Relaxed surfaces of PTe23Sn10In12Mg2 (Imm2)

Miller indices refer to the conventional cell with roughly a = 8.8 Å, b = 12.4 Å, c = 26.4 Å. A slab's termination, or an adsorbate's site, needn't be the most stable one. Unless it was free, the lattice is the bulk crystal's, which may come from another functional.

A (103) slab with H added as an adsorbate (1 H, 24 In, 4 Mg, 2 P, 20 Sn and 46 Te atoms), relaxed in RPBE with the first 49 atoms held:
97
Lattice="12.6707 0 0 -6.3353 19.1625 0 0 0 24.2722" pbc="T T F"
Te 6.335 2.93 6.005
Te 0 3.097 5.994
Te 3.181 6.313 6.021
Te 9.49 6.313 6.021
Te 6.335 9.649 6.031
Te -3.223 12.757 5.995
Te 3.223 12.757 5.995
Te 0 9.51 6.051
Te 6.335 15.918 6.084
Te -3.078 19.128 6.086
Te 3.078 19.128 6.086
In 3.189 3.187 6.208
In 9.482 3.187 6.208
Sn 0 6.381 6.23
In 6.335 6.385 6.193
Sn -3.16 9.62 6.261
Sn 3.16 9.62 6.261
In 0 12.792 6.307
In 6.335 12.795 6.308
Sn -3.15 15.988 6.282
Sn 3.15 15.988 6.282
Te 0 16.122 6.262
Mg 0 19.147 6.384
Sn 0 0.014 6.532
Te 0 6.319 9.229
Te 6.335 12.695 9.217
Te 0 19.062 9.197
Sn 0 3.011 9.297
In 6.335 3.117 9.27
Te 3.178 3.198 9.27
Te 9.493 3.198 9.27
In 3.146 6.419 9.329
Te 6.335 6.379 9.288
In 9.525 6.419 9.329
In 0 9.595 9.348
Te 3.198 9.607 9.283
In 6.335 9.609 9.279
Te 9.473 9.607 9.283
In -3.167 12.79 9.312
In 3.167 12.79 9.312
Te -3.078 15.953 9.281
Mg 0 16.007 9.297
Te 3.078 15.953 9.281
Sn 6.335 16.325 9.276
P 6.335 19.128 9.262
Sn -3.384 19.153 9.288
Sn 3.384 19.153 9.288
Te 0 12.943 9.465
Sn 0 0.004 12.307
Sn 6.335 12.753 12.341
Te 0 15.808 12.422
Te 6.335 3.128 12.514
Te -3.147 19.109 12.522
Te 3.147 19.109 12.522
Te 0 3.149 12.567
Te 3.17 6.361 12.581
Te 9.5 6.361 12.581
Te 0 9.784 12.569
Te 6.335 15.885 12.637
Te -3.132 12.763 12.726
Te 3.132 12.763 12.726
In 0 19.13 12.667
Sn 3.148 3.142 12.777
Sn 9.523 3.142 12.777
In 6.335 6.348 12.831
Mg 0 12.77 12.77
In 0 6.403 12.851
Sn -3.128 9.562 12.909
Sn 3.128 9.562 12.909
Te 6.335 9.57 12.868
In -3.129 15.948 12.882
In 3.129 15.948 12.882
In 6.335 3.087 15.48
Mg 0 9.63 15.451
In 0 15.798 15.581
Sn 6.335 15.972 15.642
In -3.171 19.135 15.587
In 3.171 19.135 15.587
In 3.155 6.342 15.671
In 9.515 6.342 15.671
P 6.335 12.617 15.657
Sn -3.389 12.75 15.688
Te 0 12.667 15.672
Sn 3.389 12.75 15.688
Te 6.335 19.031 15.688
In 0 3.19 15.799
Sn 6.335 9.919 15.817
Te 6.335 0.06 15.923
Te 3.301 3.119 15.91
Te 9.37 3.119 15.91
Te -2.992 9.525 15.921
Te 2.992 9.525 15.921
Te 6.335 6.074 15.978
Te 0 6.663 15.988
Te -3.152 15.963 16.021
Te 3.152 15.963 16.021
H 6.335 12.757 17.086

A (103) slab with H added as an adsorbate (1 H, 24 In, 4 Mg, 2 P, 20 Sn and 46 Te atoms), relaxed in RPBE with the first 49 atoms held:
97
Lattice="12.6707 0 0 -6.3353 19.1625 0 0 0 24.2722" pbc="T T F"
Te 6.335 2.93 6.005
Te 0 3.097 5.994
Te 3.181 6.313 6.021
Te 9.49 6.313 6.021
Te 6.335 9.649 6.031
Te -3.223 12.757 5.995
Te 3.223 12.757 5.995
Te 0 9.51 6.051
Te 6.335 15.918 6.084
Te -3.078 19.128 6.086
Te 3.078 19.128 6.086
In 3.189 3.187 6.208
In 9.482 3.187 6.208
Sn 0 6.381 6.23
In 6.335 6.385 6.193
Sn -3.16 9.62 6.261
Sn 3.16 9.62 6.261
In 0 12.792 6.307
In 6.335 12.795 6.308
Sn -3.15 15.988 6.282
Sn 3.15 15.988 6.282
Te 0 16.122 6.262
Mg 0 19.147 6.384
Sn 0 0.014 6.532
Te 0 6.319 9.229
Te 6.335 12.695 9.217
Te 0 19.062 9.197
Sn 0 3.011 9.297
In 6.335 3.117 9.27
Te 3.178 3.198 9.27
Te 9.493 3.198 9.27
In 3.146 6.419 9.329
Te 6.335 6.379 9.288
In 9.525 6.419 9.329
In 0 9.595 9.348
Te 3.198 9.607 9.283
In 6.335 9.609 9.279
Te 9.473 9.607 9.283
In -3.167 12.79 9.312
In 3.167 12.79 9.312
Te -3.078 15.953 9.281
Mg 0 16.007 9.297
Te 3.078 15.953 9.281
Sn 6.335 16.325 9.276
P 6.335 19.128 9.262
Sn -3.384 19.153 9.288
Sn 3.384 19.153 9.288
Te 0 12.943 9.465
Sn 0 0.004 12.307
Te 6.337 3.134 12.51
Te 0.002 15.776 12.477
Te -3.148 19.117 12.538
Te 3.149 19.108 12.546
Te 0.001 3.164 12.565
Te 3.172 6.367 12.564
Te 9.493 6.356 12.555
Te 6.351 9.482 12.649
Te 0.014 9.779 12.582
Te 6.323 15.904 12.641
Te -3.058 12.775 12.733
In 0 19.126 12.653
Sn 9.528 3.149 12.778
Sn 3.148 3.157 12.781
In 6.33 6.316 12.788
In -0.003 6.401 12.834
Sn 6.355 12.679 12.809
Te 3.073 12.781 12.757
Sn -3.136 9.583 12.858
Sn 3.128 9.589 12.88
Mg 0.018 12.75 12.902
In -3.15 15.961 12.884
In 3.133 15.959 12.912
Mg 0.031 9.557 15.449
In 6.341 3.188 15.475
P 6.371 12.595 15.5
In 3.15 0.042 15.627
In 9.513 0.016 15.644
In 3.162 6.405 15.639
In 9.494 6.395 15.61
Sn 6.376 9.89 15.647
Sn 3.713 12.825 15.7
Sn -3.632 12.871 15.707
In -0.024 16.087 15.668
Sn 6.327 16.134 15.651
Te 6.338 19.132 15.744
In 0.003 3.281 15.796
Te 3.311 3.203 15.913
Te 9.371 3.21 15.911
Te 6.346 6.176 15.934
Te -3.069 9.497 15.873
Te 3.056 9.532 15.894
Te -0.197 12.458 15.914
Te 6.326 0.124 15.96
Te -0.024 6.682 16.001
Te -3.215 15.938 16.043
Te 3.186 15.93 16.046
H 1.45 12.732 16.304

A (103) slab (24 In, 4 Mg, 2 P, 20 Sn and 46 Te atoms), relaxed in RPBE with the first 49 atoms held:
96
Lattice="12.6707 0 0 -6.3353 19.1625 0 0 0 24.2722" pbc="T T F"
Te 6.335 2.93 6.005
Te 0 3.097 5.994
Te 3.181 6.313 6.021
Te 9.49 6.313 6.021
Te 6.335 9.649 6.031
Te -3.223 12.757 5.995
Te 3.223 12.757 5.995
Te 0 9.51 6.051
Te 6.335 15.918 6.084
Te -3.078 19.128 6.086
Te 3.078 19.128 6.086
In 3.189 3.187 6.208
In 9.482 3.187 6.208
Sn 0 6.381 6.23
In 6.335 6.385 6.193
Sn -3.16 9.62 6.261
Sn 3.16 9.62 6.261
In 0 12.792 6.307
In 6.335 12.795 6.308
Sn -3.15 15.988 6.282
Sn 3.15 15.988 6.282
Te 0 16.122 6.262
Mg 0 19.147 6.384
Sn 0 0.014 6.532
Te 0 6.319 9.229
Te 6.335 12.695 9.217
Te 0 19.062 9.197
Sn 0 3.011 9.297
In 6.335 3.117 9.27
Te 3.178 3.198 9.27
Te 9.493 3.198 9.27
In 3.146 6.419 9.329
Te 6.335 6.379 9.288
In 9.525 6.419 9.329
In 0 9.595 9.348
Te 3.198 9.607 9.283
In 6.335 9.609 9.279
Te 9.473 9.607 9.283
In -3.167 12.79 9.312
In 3.167 12.79 9.312
Te -3.078 15.953 9.281
Mg 0 16.007 9.297
Te 3.078 15.953 9.281
Sn 6.335 16.325 9.276
P 6.335 19.128 9.262
Sn -3.384 19.153 9.288
Sn 3.384 19.153 9.288
Te 0 12.943 9.465
Sn 0 0.004 12.307
Te 0 15.825 12.438
Te 6.335 3.127 12.518
Te -3.142 19.124 12.526
Te 3.142 19.124 12.526
Te 0 3.169 12.553
Te 3.173 6.373 12.57
Te 9.497 6.373 12.57
Te 0 9.773 12.578
Te 6.335 15.904 12.631
Te 6.335 9.489 12.705
Te -3.061 12.782 12.692
Te 3.061 12.782 12.692
In 0 19.112 12.694
Sn 3.143 3.16 12.771
Sn 9.527 3.16 12.771
In 6.335 6.328 12.846
In 0 6.428 12.871
Sn -3.134 9.587 12.87
Sn 3.134 9.587 12.87
Sn 6.335 12.705 12.916
Mg 0 12.758 12.914
In -3.139 15.956 12.877
In 3.139 15.956 12.877
In 6.335 3.116 15.48
Mg 0 9.661 15.458
In 3.151 0.007 15.602
In 9.52 0.007 15.602
In 3.156 6.38 15.647
In 9.514 6.38 15.647
P 6.335 12.725 15.568
In 0 15.769 15.61
Sn 6.335 15.967 15.636
Sn 6.335 10.048 15.698
Sn -3.433 12.781 15.675
Sn 3.433 12.781 15.675
Te 6.335 19.063 15.697
In 0 3.195 15.786
Te 0 12.644 15.799
Te 6.335 0.092 15.917
Te 3.297 3.175 15.906
Te 9.374 3.175 15.906
Te -3.032 9.544 15.887
Te 3.032 9.544 15.887
Te 6.335 6.111 15.959
Te 0 6.712 15.999
Te -3.158 15.972 16.014
Te 3.158 15.972 16.014

A (103) slab with OH added as an adsorbate (1 H, 24 In, 4 Mg, 1 O, 2 P, 20 Sn and 46 Te atoms), relaxed in RPBE with the first 49 atoms held:
98
Lattice="12.6707 0 0 -6.3353 19.1625 0 0 0 24.2722" pbc="T T F"
Te 6.335 0.101 5.893
Te 0 6.702 5.924
Te 3.269 3.184 5.982
Te 9.402 3.184 5.982
Te 6.335 6.136 6.047
Te -3.154 16.002 5.997
Te 3.154 16.002 5.997
In 0 3.305 6.07
Te -3.055 9.578 6.104
Te 3.055 9.578 6.104
Te 6.335 19.083 6.138
In 3.188 0.009 6.223
In 9.483 0.009 6.223
In 3.143 6.384 6.207
In 9.528 6.384 6.207
In 6.335 3.129 6.32
Mg 0 9.681 6.299
Sn 6.335 10.021 6.267
Te 0 12.731 6.275
P 6.335 12.679 6.297
Sn -3.396 12.781 6.28
Sn 3.396 12.781 6.28
In 0 15.911 6.27
Sn 6.335 16.06 6.289
Sn 6.335 12.758 8.925
Te 0 9.745 9.123
Mg 0 12.779 9.244
Te 0 3.164 9.316
Sn 3.165 3.174 9.306
Te 6.335 3.179 9.301
Sn 9.506 3.174 9.306
In 0 6.443 9.268
Te 3.198 6.378 9.256
In 6.335 6.374 9.254
Te 9.473 6.378 9.256
Te 6.335 9.539 9.328
Sn -3.144 9.606 9.261
Sn 3.144 9.606 9.261
Te -3.078 12.763 9.297
Te 3.078 12.763 9.297
Te 6.335 15.932 9.323
In -3.152 15.958 9.297
In 3.152 15.958 9.297
Te -3.158 19.14 9.277
Te 3.158 19.14 9.277
Te 0 15.874 9.381
In 0 19.139 9.358
Sn 0 0.004 9.465
Te 0 12.943 12.307
Te 3.214 3.192 12.531
Te 9.481 3.195 12.544
Te 6.349 6.386 12.53
Te -3.099 15.936 12.46
Te -0.074 19.039 12.509
Te 6.348 12.741 12.587
Te 0.014 6.392 12.695
Te 3.2 9.571 12.662
Te 9.484 9.596 12.665
Te 3.025 15.945 12.676
P 6.273 19.133 12.743
Sn 0.017 2.819 12.762
In 3.19 6.36 12.811
In 9.514 6.379 12.799
In 0.002 9.593 12.785
In 3.184 12.799 12.85
Mg -0.044 16.004 12.807
Sn -3.173 19.087 12.771
Sn 3.489 19.136 12.821
In 6.356 3.149 12.867
In 6.34 9.637 12.898
In -3.162 12.846 12.867
Sn 6.433 16.254 12.883
Sn 0.043 -0.001 15.438
Mg 0.045 19.148 15.377
In 0.009 12.755 15.507
In 3.2 3.146 15.646
In 6.348 6.462 15.622
In 6.341 12.794 15.608
In 9.511 3.169 15.68
Sn 0.018 6.409 15.678
Sn 3.134 9.561 15.668
Sn 9.49 9.557 15.674
Sn 3.095 15.977 15.67
Te -0.012 16.185 15.742
Te -3.026 19.142 15.803
Te 6.334 2.934 15.932
Te 0.036 3.131 15.889
Te 3.228 6.335 15.947
Te 9.48 6.37 15.944
Te 0.052 9.549 15.939
Te -3.142 12.773 15.926
Te 6.366 15.954 15.912
Te 3.033 19.138 15.85
Te 6.396 9.575 16.006
Te 3.166 12.766 15.951
Sn -3.142 15.968 16.262
O -3.215 15.994 18.308
H -2.327 16.017 18.702

A (103) slab with OH added as an adsorbate (1 H, 24 In, 4 Mg, 1 O, 2 P, 20 Sn and 46 Te atoms), relaxed in RPBE with the first 49 atoms held:
98
Lattice="12.6707 0 0 -6.3353 19.1625 0 0 0 24.2722" pbc="T T F"
Te 6.335 2.93 6.005
Te 0 3.097 5.994
Te 3.181 6.313 6.021
Te 9.49 6.313 6.021
Te 6.335 9.649 6.031
Te -3.223 12.757 5.995
Te 3.223 12.757 5.995
Te 0 9.51 6.051
Te 6.335 15.918 6.084
Te -3.078 19.128 6.086
Te 3.078 19.128 6.086
In 3.189 3.187 6.208
In 9.482 3.187 6.208
Sn 0 6.381 6.23
In 6.335 6.385 6.193
Sn -3.16 9.62 6.261
Sn 3.16 9.62 6.261
In 0 12.792 6.307
In 6.335 12.795 6.308
Sn -3.15 15.988 6.282
Sn 3.15 15.988 6.282
Te 0 16.122 6.262
Mg 0 19.147 6.384
Sn 0 0.014 6.532
Te 0 6.319 9.229
Te 6.335 12.695 9.217
Te 0 19.062 9.197
Sn 0 3.011 9.297
In 6.335 3.117 9.27
Te 3.178 3.198 9.27
Te 9.493 3.198 9.27
In 3.146 6.419 9.329
Te 6.335 6.379 9.288
In 9.525 6.419 9.329
In 0 9.595 9.348
Te 3.198 9.607 9.283
In 6.335 9.609 9.279
Te 9.473 9.607 9.283
In -3.167 12.79 9.312
In 3.167 12.79 9.312
Te -3.078 15.953 9.281
Mg 0 16.007 9.297
Te 3.078 15.953 9.281
Sn 6.335 16.325 9.276
P 6.335 19.128 9.262
Sn -3.384 19.153 9.288
Sn 3.384 19.153 9.288
Te 0 12.943 9.465
Sn 0 0.004 12.307
Te 0.017 15.84 12.434
Te 6.349 3.143 12.513
Te 3.054 12.78 12.469
Te -3.134 19.123 12.518
Te 3.15 19.106 12.533
Te 0.009 3.168 12.553
Te 3.178 6.379 12.573
Te 9.489 6.373 12.579
Te -0.022 9.759 12.584
Te 6.341 15.899 12.645
Te 6.316 9.491 12.716
Te -3.06 12.787 12.708
In 0.006 19.125 12.681
Sn 3.148 3.198 12.759
Sn 9.534 3.155 12.755
Mg 0.002 12.761 12.831
In 6.335 6.346 12.861
In 0 6.431 12.872
Sn -3.144 9.613 12.876
Sn 3.131 9.678 12.864
Sn 6.209 12.707 12.926
In 3.157 15.891 12.884
In -3.122 15.957 12.872
In 6.343 3.129 15.476
Mg -0.003 9.653 15.458
In 3.176 0.048 15.575
P 6.331 12.73 15.57
In 0.042 15.825 15.589
In 3.192 19.152 15.589
In 9.532 6.355 15.655
In 3.166 6.457 15.653
Sn 6.358 10.068 15.716
Sn -3.132 12.796 15.711
Sn 6.388 15.957 15.654
Te -6.298 19.062 15.687
In 0.016 3.162 15.768
Te -0.071 12.665 15.762
Te 6.346 0.107 15.909
Te 9.393 3.139 15.906
Te 3.304 3.202 15.895
Te -3.036 9.537 15.889
Te 3.005 9.63 15.877
Te 6.346 6.116 15.968
Te 0.01 6.701 15.995
Te -3.1 16.01 16.011
Te 3.199 16.024 16.017
Sn 3.734 12.794 16.259
O 4.142 12.721 18.273
H 3.33 12.763 18.806

A (103) slab with OH added as an adsorbate (1 H, 24 In, 4 Mg, 1 O, 2 P, 20 Sn and 46 Te atoms), relaxed in RPBE with the first 49 atoms held:
98
Lattice="12.6707 0 0 -6.3353 19.1625 0 0 0 24.2722" pbc="T T F"
Te 6.335 0.101 5.893
Te 0 6.702 5.924
Te 3.269 3.184 5.982
Te 9.402 3.184 5.982
Te 6.335 6.136 6.047
Te -3.154 16.002 5.997
Te 3.154 16.002 5.997
In 0 3.305 6.07
Te -3.055 9.578 6.104
Te 3.055 9.578 6.104
Te 6.335 19.083 6.138
In 3.188 0.009 6.223
In 9.483 0.009 6.223
In 3.143 6.384 6.207
In 9.528 6.384 6.207
In 6.335 3.129 6.32
Mg 0 9.681 6.299
Sn 6.335 10.021 6.267
Te 0 12.731 6.275
P 6.335 12.679 6.297
Sn -3.396 12.781 6.28
Sn 3.396 12.781 6.28
In 0 15.911 6.27
Sn 6.335 16.06 6.289
Sn 6.335 12.758 8.925
Te 0 9.745 9.123
Mg 0 12.779 9.244
Te 0 3.164 9.316
Sn 3.165 3.174 9.306
Te 6.335 3.179 9.301
Sn 9.506 3.174 9.306
In 0 6.443 9.268
Te 3.198 6.378 9.256
In 6.335 6.374 9.254
Te 9.473 6.378 9.256
Te 6.335 9.539 9.328
Sn -3.144 9.606 9.261
Sn 3.144 9.606 9.261
Te -3.078 12.763 9.297
Te 3.078 12.763 9.297
Te 6.335 15.932 9.323
In -3.152 15.958 9.297
In 3.152 15.958 9.297
Te -3.158 19.14 9.277
Te 3.158 19.14 9.277
Te 0 15.874 9.381
In 0 19.139 9.358
Sn 0 0.004 9.465
Te 0 12.943 12.307
Te 3.216 3.167 12.546
Te 9.436 3.157 12.511
Te 0.119 18.992 12.476
Te -0.039 6.375 12.636
Te 3.18 9.553 12.618
Te 6.333 12.762 12.559
Te -3.046 15.928 12.629
Te 3.104 15.893 12.64
Sn -0.013 2.859 12.731
In 3.132 6.338 12.734
In -0.012 9.603 12.736
Te 9.468 9.556 12.653
Sn 3.209 19.118 12.741
P -6.254 19.157 12.68
Te 6.298 6.326 12.8
In 9.483 6.352 12.833
In -3.182 12.787 12.834
Mg 0.013 15.988 12.795
Sn 6.348 16.293 12.844
Sn -3.488 19.146 12.782
In 6.324 9.674 12.873
In 3.187 12.748 12.852
In 6.309 3.091 12.976
Mg -0.066 19.074 15.348
Sn 12.614 0.033 15.388
In 0.012 12.766 15.508
In 9.444 3.138 15.603
Sn 0.045 6.427 15.645
Sn 3.153 9.521 15.633
In 6.351 12.936 15.587
Sn -3.161 16 15.627
Sn 3.098 15.953 15.631
In 3.163 3.156 15.747
Sn -3.111 9.587 15.67
Te 0.053 16.166 15.726
Te 3.045 6.405 15.809
In 6.563 6.766 15.801
Te -3.048 19.063 15.82
Te 3.111 19.119 15.79
Te -0.098 3.157 15.877
Te 9.409 6.268 15.929
Te -0.139 9.565 15.926
Te -3.147 12.71 15.935
Te 3.163 12.778 15.943
Te 6.4 16.037 15.885
Te 6.387 2.732 15.954
Te 6.151 9.631 16.009
O 6.108 5.902 17.612
H 5.172 6.068 17.818

A (103) slab (24 In, 4 Mg, 2 P, 20 Sn and 46 Te atoms), relaxed in RPBE with the first 49 atoms held:
96
Lattice="12.6707 0 0 -6.3353 19.1625 0 0 0 24.2722" pbc="T T F"
Te 6.335 0.101 5.893
Te 0 6.702 5.924
Te 3.269 3.184 5.982
Te 9.402 3.184 5.982
Te 6.335 6.136 6.047
Te -3.154 16.002 5.997
Te 3.154 16.002 5.997
In 0 3.305 6.07
Te -3.055 9.578 6.104
Te 3.055 9.578 6.104
Te 6.335 19.083 6.138
In 3.188 0.009 6.223
In 9.483 0.009 6.223
In 3.143 6.384 6.207
In 9.528 6.384 6.207
In 6.335 3.129 6.32
Mg 0 9.681 6.299
Sn 6.335 10.021 6.267
Te 0 12.731 6.275
P 6.335 12.679 6.297
Sn -3.396 12.781 6.28
Sn 3.396 12.781 6.28
In 0 15.911 6.27
Sn 6.335 16.06 6.289
Sn 6.335 12.758 8.925
Te 0 9.745 9.123
Mg 0 12.779 9.244
Te 0 3.164 9.316
Sn 3.165 3.174 9.306
Te 6.335 3.179 9.301
Sn 9.506 3.174 9.306
In 0 6.443 9.268
Te 3.198 6.378 9.256
In 6.335 6.374 9.254
Te 9.473 6.378 9.256
Te 6.335 9.539 9.328
Sn -3.144 9.606 9.261
Sn 3.144 9.606 9.261
Te -3.078 12.763 9.297
Te 3.078 12.763 9.297
Te 6.335 15.932 9.323
In -3.152 15.958 9.297
In 3.152 15.958 9.297
Te -3.158 19.14 9.277
Te 3.158 19.14 9.277
Te 0 15.874 9.381
In 0 19.139 9.358
Sn 0 0.004 9.465
Te 0 12.943 12.307
Te 3.212 3.184 12.529
Te 9.473 3.181 12.541
Te 6.348 6.377 12.534
Te -0.094 19.031 12.505
Te 6.337 12.726 12.589
Te 3.054 15.933 12.649
Te 0.01 6.372 12.696
Te 3.197 9.565 12.66
Te 9.472 9.553 12.662
Te -3.09 15.916 12.657
P 6.248 19.141 12.725
Sn 0.006 2.841 12.754
In 3.184 6.366 12.801
In 9.51 6.352 12.802
In -0.002 9.592 12.785
In 3.177 12.784 12.849
Mg -0.004 15.997 12.805
Sn -3.176 19.136 12.769
Sn 3.477 19.148 12.805
In 6.348 3.147 12.872
In 6.329 9.633 12.903
In -3.175 12.755 12.859
Sn 6.33 16.278 12.865
Mg 0.035 19.136 15.379
Sn -6.314 19.157 15.425
In -0.006 12.772 15.522
In 3.193 3.159 15.64
In 6.34 6.459 15.624
In 6.33 12.801 15.615
Sn -3.126 15.96 15.646
Sn 3.111 15.975 15.645
In 9.505 3.152 15.681
Sn 0.017 6.402 15.683
Sn 9.472 9.533 15.673
Sn 3.112 9.554 15.669
Te -0.016 16.186 15.73
Te 3.035 19.127 15.849
Te -3.027 19.152 15.819
Te 6.33 2.928 15.938
Te 0.028 3.131 15.892
Te 9.469 6.36 15.949
Te 0.084 9.545 15.944
Te 3.151 12.76 15.947
Te 6.31 15.964 15.885
Te 3.22 6.333 15.953
Te 6.426 9.565 16.013
Te -3.152 12.781 15.954

A (103) slab with H added as an adsorbate (1 H, 24 In, 4 Mg, 2 P, 20 Sn and 46 Te atoms), relaxed in RPBE with the first 49 atoms held:
97
Lattice="12.6707 0 0 -6.3353 19.1625 0 0 0 24.2722" pbc="T T F"
Te 6.335 2.93 6.005
Te 0 3.097 5.994
Te 3.181 6.313 6.021
Te 9.49 6.313 6.021
Te 6.335 9.649 6.031
Te -3.223 12.757 5.995
Te 3.223 12.757 5.995
Te 0 9.51 6.051
Te 6.335 15.918 6.084
Te -3.078 19.128 6.086
Te 3.078 19.128 6.086
In 3.189 3.187 6.208
In 9.482 3.187 6.208
Sn 0 6.381 6.23
In 6.335 6.385 6.193
Sn -3.16 9.62 6.261
Sn 3.16 9.62 6.261
In 0 12.792 6.307
In 6.335 12.795 6.308
Sn -3.15 15.988 6.282
Sn 3.15 15.988 6.282
Te 0 16.122 6.262
Mg 0 19.147 6.384
Sn 0 0.014 6.532
Te 0 6.319 9.229
Te 6.335 12.695 9.217
Te 0 19.062 9.197
Sn 0 3.011 9.297
In 6.335 3.117 9.27
Te 3.178 3.198 9.27
Te 9.493 3.198 9.27
In 3.146 6.419 9.329
Te 6.335 6.379 9.288
In 9.525 6.419 9.329
In 0 9.595 9.348
Te 3.198 9.607 9.283
In 6.335 9.609 9.279
Te 9.473 9.607 9.283
In -3.167 12.79 9.312
In 3.167 12.79 9.312
Te -3.078 15.953 9.281
Mg 0 16.007 9.297
Te 3.078 15.953 9.281
Sn 6.335 16.325 9.276
P 6.335 19.128 9.262
Sn -3.384 19.153 9.288
Sn 3.384 19.153 9.288
Te 0 12.943 9.465
Sn 0 0.004 12.307
Te -0.004 15.799 12.448
Te 6.329 3.128 12.515
Te -3.152 19.106 12.531
Te 3.153 19.099 12.532
Te -0.01 3.15 12.568
Te 3.162 6.348 12.572
Te 9.486 6.353 12.594
Te -0.049 9.777 12.585
In 0.001 19.124 12.631
Te 3.052 12.747 12.746
Te -3.108 12.767 12.723
Sn 6.424 12.756 12.68
Te 6.357 15.899 12.676
Sn 3.138 3.138 12.769
Sn 9.518 3.128 12.782
In 6.327 6.316 12.818
In -0.013 6.404 12.836
Te 6.285 9.484 12.826
Mg 0.04 12.763 12.786
Sn -3.153 9.551 12.906
Sn 3.105 9.57 12.896
In 3.147 15.925 12.891
In -3.116 15.954 12.896
P 6.014 12.34 15.38
In 6.324 3.099 15.476
Mg -0.033 9.612 15.454
In 3.147 6.341 15.637
In 0.033 15.917 15.613
In 3.161 19.131 15.593
In -3.143 19.154 15.596
In 9.503 6.323 15.693
Sn 3.374 12.729 15.724
Sn -3.037 12.754 15.715
Sn 6.366 16.168 15.679
Te 6.349 19.105 15.723
In -0.007 3.299 15.798
Sn 6.305 9.702 15.802
Te -0.105 12.635 15.75
Te 6.346 0.079 15.943
Te 3.295 3.142 15.912
Te 9.362 3.11 15.917
Te -3.034 9.523 15.925
Te 2.963 9.51 15.919
Te 6.299 6.085 15.986
Te 0.019 6.66 16
Te -3.128 15.989 16.042
Te 3.184 15.966 16.053
H 6.587 13.032 16.494

A (103) slab with H added as an adsorbate (1 H, 24 In, 4 Mg, 2 P, 20 Sn and 46 Te atoms), relaxed in RPBE with the first 49 atoms held:
97
Lattice="12.6707 0 0 -6.3353 19.1625 0 0 0 24.2722" pbc="T T F"
Te 6.335 0.101 5.893
Te 0 6.702 5.924
Te 3.269 3.184 5.982
Te 9.402 3.184 5.982
Te 6.335 6.136 6.047
Te -3.154 16.002 5.997
Te 3.154 16.002 5.997
In 0 3.305 6.07
Te -3.055 9.578 6.104
Te 3.055 9.578 6.104
Te 6.335 19.083 6.138
In 3.188 0.009 6.223
In 9.483 0.009 6.223
In 3.143 6.384 6.207
In 9.528 6.384 6.207
In 6.335 3.129 6.32
Mg 0 9.681 6.299
Sn 6.335 10.021 6.267
Te 0 12.731 6.275
P 6.335 12.679 6.297
Sn -3.396 12.781 6.28
Sn 3.396 12.781 6.28
In 0 15.911 6.27
Sn 6.335 16.06 6.289
Sn 6.335 12.758 8.925
Te 0 9.745 9.123
Mg 0 12.779 9.244
Te 0 3.164 9.316
Sn 3.165 3.174 9.306
Te 6.335 3.179 9.301
Sn 9.506 3.174 9.306
In 0 6.443 9.268
Te 3.198 6.378 9.256
In 6.335 6.374 9.254
Te 9.473 6.378 9.256
Te 6.335 9.539 9.328
Sn -3.144 9.606 9.261
Sn 3.144 9.606 9.261
Te -3.078 12.763 9.297
Te 3.078 12.763 9.297
Te 6.335 15.932 9.323
In -3.152 15.958 9.297
In 3.152 15.958 9.297
Te -3.158 19.14 9.277
Te 3.158 19.14 9.277
Te 0 15.874 9.381
In 0 19.139 9.358
Sn 0 0.004 9.465
Te 0 12.943 12.307
In 0 9.615 12.267
Te 3.2 3.156 12.535
Te 9.471 3.156 12.535
Te 6.335 6.365 12.547
Te 0 19.038 12.483
Te 6.335 12.699 12.591
Te -3.069 15.908 12.649
Te 3.069 15.908 12.649
Sn 0 2.855 12.718
Te 0 6.326 12.715
Te 3.201 9.531 12.735
Te 9.469 9.531 12.735
P 6.335 19.123 12.696
In 3.174 6.33 12.83
In 9.497 6.33 12.83
Mg 0 16.042 12.77
Sn 6.335 16.274 12.847
Sn -3.367 19.125 12.775
Sn 3.367 19.125 12.775
In 6.335 3.13 12.862
In 6.335 9.608 12.876
In -3.19 12.756 12.87
In 3.19 12.756 12.87
Mg 0 19.152 15.349
Sn 6.335 19.117 15.399
In 0 12.911 15.504
In 6.335 12.778 15.636
Sn -3.129 15.965 15.643
Sn 3.129 15.965 15.643
In 3.183 3.136 15.657
In 9.488 3.136 15.657
Sn 0 6.231 15.698
In 6.335 6.429 15.65
Sn 3.233 9.522 15.726
Sn 9.438 9.522 15.726
Te 0 16.205 15.708
Te 0 9.546 15.82
Te -3.04 19.125 15.816
Te 3.04 19.125 15.816
Te 6.335 2.901 15.941
Te 0 3.107 15.899
Te 6.335 15.967 15.878
Te 3.208 6.317 15.98
Te 9.463 6.317 15.98
Te 6.335 9.54 16.02
Te -3.143 12.758 15.965
Te 3.143 12.758 15.965
H 0 9.656 17.502
